Relaxed surfaces of Zr19Te18Be18 (Pmm2)

Miller indices refer to the conventional cell with roughly a = 11.2 Å, b = 11.2 Å, c = 9.3 Å. A slab's termination, or an adsorbate's site, needn't be the most stable one. Unless it was free, the lattice is the bulk crystal's, which may come from another functional.

A (001) slab (18 Be, 18 Te and 19 Zr atoms), relaxed in RPBE with the first 28 atoms held:
55
Lattice="11.2954 0 0 0 11.3089 0 0 0 22.4792" pbc="T T F"
Zr 0 0 6.555
Te 1.868 1.873 7.763
Te 5.648 1.894 7.812
Te 9.427 1.873 7.763
Te 1.881 5.654 7.823
Te 5.648 5.654 7.804
Te 9.415 5.654 7.823
Te 1.868 9.436 7.763
Te 5.648 9.415 7.812
Te 9.427 9.436 7.763
Zr 3.771 3.771 9.349
Zr 7.524 3.771 9.349
Zr 3.771 7.538 9.349
Zr 7.524 7.538 9.349
Zr 0 0 9.421
Zr 3.781 0 9.353
Zr 7.515 0 9.353
Zr 0 3.758 9.381
Zr 0 7.551 9.381
Be 5.648 1.884 10.236
Be 1.881 5.654 10.24
Be 5.648 5.654 10.223
Be 9.415 5.654 10.24
Be 5.648 9.425 10.236
Be 1.87 1.863 10.252
Be 9.426 1.863 10.252
Be 1.87 9.446 10.252
Be 9.426 9.446 10.252
Be 3.763 1.882 11.233
Be 7.533 1.882 11.233
Be 0 5.654 11.246
Be 3.768 5.654 11.235
Be 7.528 5.654 11.235
Be 3.763 9.427 11.233
Be 7.533 9.427 11.233
Be 0 1.91 11.27
Be 0 9.399 11.27
Zr 5.648 0 12.12
Zr 1.885 3.765 12.12
Zr 5.648 3.766 12.122
Zr 9.411 3.765 12.12
Zr 1.885 7.543 12.12
Zr 5.648 7.543 12.122
Zr 9.411 7.543 12.12
Zr 1.901 0 12.164
Zr 9.395 0 12.164
Te 0 1.873 13.677
Te 3.77 1.889 13.661
Te 7.525 1.889 13.661
Te 0 5.654 13.664
Te 3.77 5.654 13.652
Te 7.525 5.654 13.652
Te 0 9.436 13.677
Te 3.77 9.419 13.661
Te 7.525 9.419 13.661

A (001) slab (18 Be, 18 Te and 19 Zr atoms), relaxed in RPBE with the first 36 atoms held:
55
Lattice="11.2954 0 0 0 11.3089 0 0 0 22.4792" pbc="T T F"
Te 0 1.875 6.302
Te 3.772 1.89 6.32
Te 7.524 1.89 6.32
Te 0 5.654 6.318
Te 3.768 5.654 6.331
Te 7.527 5.654 6.331
Te 0 9.434 6.302
Te 3.772 9.419 6.32
Te 7.524 9.419 6.32
Zr 1.904 0 7.816
Zr 9.391 0 7.816
Zr 5.648 0 7.86
Zr 1.884 3.764 7.862
Zr 5.648 3.766 7.859
Zr 9.412 3.764 7.862
Zr 1.884 7.544 7.862
Zr 5.648 7.542 7.859
Zr 9.412 7.544 7.862
Be 0 1.889 8.704
Be 0 5.654 8.735
Be 0 9.42 8.704
Be 3.766 1.881 8.751
Be 7.529 1.881 8.751
Be 3.767 5.654 8.751
Be 7.529 5.654 8.751
Be 3.766 9.428 8.751
Be 7.529 9.428 8.751
Be 1.87 1.863 9.727
Be 5.648 1.884 9.744
Be 9.426 1.863 9.727
Be 1.881 5.654 9.739
Be 9.415 5.654 9.739
Be 1.87 9.446 9.727
Be 5.648 9.425 9.744
Be 9.426 9.446 9.727
Be 5.648 5.654 9.757
Zr 0 0 10.551
Zr 3.792 0 10.62
Zr 7.503 0 10.62
Zr 0 3.781 10.607
Zr 3.783 3.783 10.623
Zr 7.513 3.783 10.623
Zr 0 7.528 10.607
Zr 3.783 7.526 10.623
Zr 7.513 7.526 10.623
Te 1.87 1.876 12.21
Te 5.648 1.897 12.164
Te 9.425 1.876 12.21
Te 1.889 5.654 12.159
Te 5.648 5.654 12.178
Te 9.407 5.654 12.159
Te 1.87 9.433 12.21
Te 5.648 9.412 12.164
Te 9.425 9.433 12.21
Zr 0 0 13.416

A (001) slab with C added as an adsorbate (18 Be, 1 C, 18 Te and 19 Zr atoms), relaxed in RPBE with the first 28 atoms held:
56
Lattice="11.2954 0 0 0 11.3089 0 0 0 22.4792" pbc="T T F"
Zr 0 0 6.555
Te 1.868 1.873 7.763
Te 5.648 1.894 7.812
Te 9.427 1.873 7.763
Te 1.881 5.654 7.823
Te 5.648 5.654 7.804
Te 9.415 5.654 7.823
Te 1.868 9.436 7.763
Te 5.648 9.415 7.812
Te 9.427 9.436 7.763
Zr 3.771 3.771 9.349
Zr 7.524 3.771 9.349
Zr 3.771 7.538 9.349
Zr 7.524 7.538 9.349
Zr 0 0 9.421
Zr 3.781 0 9.353
Zr 7.515 0 9.353
Zr 0 3.758 9.381
Zr 0 7.551 9.381
Be 5.648 1.884 10.236
Be 1.881 5.654 10.24
Be 5.648 5.654 10.223
Be 9.415 5.654 10.24
Be 5.648 9.425 10.236
Be 1.87 1.863 10.252
Be 9.426 1.863 10.252
Be 1.87 9.446 10.252
Be 9.426 9.446 10.252
Be 7.538 1.89 11.241
Be 0.001 5.654 11.248
Be 3.767 5.654 11.229
Be 7.523 5.654 11.234
Be 7.538 9.419 11.241
Be 11.291 1.918 11.283
Be 11.291 9.39 11.283
C 3.757 0 11.373
Be 3.761 1.801 11.351
Be 3.761 9.508 11.351
Zr 1.882 3.769 12.138
Zr 5.641 3.767 12.139
Zr 9.41 3.781 12.122
Zr 1.882 7.54 12.138
Zr 5.641 7.542 12.139
Zr 9.41 7.528 12.122
Zr 5.735 0 12.241
Zr 9.382 0 12.165
Zr 1.824 0 12.302
Te 3.766 5.654 13.637
Te 7.554 1.925 13.683
Te 11.251 1.912 13.703
Te 0.005 5.654 13.666
Te 7.512 5.654 13.651
Te 7.554 9.384 13.683
Te 11.251 9.397 13.703
Te 3.758 2.029 13.827
Te 3.758 9.28 13.827

A (001) slab with C added as an adsorbate (18 Be, 1 C, 18 Te and 19 Zr atoms), relaxed in RPBE with the first 36 atoms held:
56
Lattice="11.2954 0 0 0 11.3089 0 0 0 22.4792" pbc="T T F"
Te 0 1.875 6.302
Te 3.772 1.89 6.32
Te 7.524 1.89 6.32
Te 0 5.654 6.318
Te 3.768 5.654 6.331
Te 7.527 5.654 6.331
Te 0 9.434 6.302
Te 3.772 9.419 6.32
Te 7.524 9.419 6.32
Zr 1.904 0 7.816
Zr 9.391 0 7.816
Zr 5.648 0 7.86
Zr 1.884 3.764 7.862
Zr 5.648 3.766 7.859
Zr 9.412 3.764 7.862
Zr 1.884 7.544 7.862
Zr 5.648 7.542 7.859
Zr 9.412 7.544 7.862
Be 0 1.889 8.704
Be 0 5.654 8.735
Be 0 9.42 8.704
Be 3.766 1.881 8.751
Be 7.529 1.881 8.751
Be 3.767 5.654 8.751
Be 7.529 5.654 8.751
Be 3.766 9.428 8.751
Be 7.529 9.428 8.751
Be 1.87 1.863 9.727
Be 5.648 1.884 9.744
Be 9.426 1.863 9.727
Be 1.881 5.654 9.739
Be 9.415 5.654 9.739
Be 1.87 9.446 9.727
Be 5.648 9.425 9.744
Be 9.426 9.446 9.727
Be 5.648 5.654 9.757
C 5.648 7.53 9.878
Zr 0 0.011 10.556
Zr 0 3.77 10.608
Zr 3.781 3.782 10.642
Zr 7.514 3.782 10.642
Zr 0 7.531 10.614
Zr 3.791 11.307 10.637
Zr 7.505 11.307 10.637
Zr 3.706 7.532 10.737
Zr 7.589 7.532 10.737
Te 1.884 1.875 12.206
Te 5.648 1.896 12.152
Te 9.412 1.875 12.206
Te 1.85 5.622 12.18
Te 9.445 5.622 12.18
Te 1.839 9.462 12.232
Te 9.457 9.462 12.232
Te 5.648 5.52 12.291
Te 5.648 9.545 12.282
Zr 0 0.05 13.442
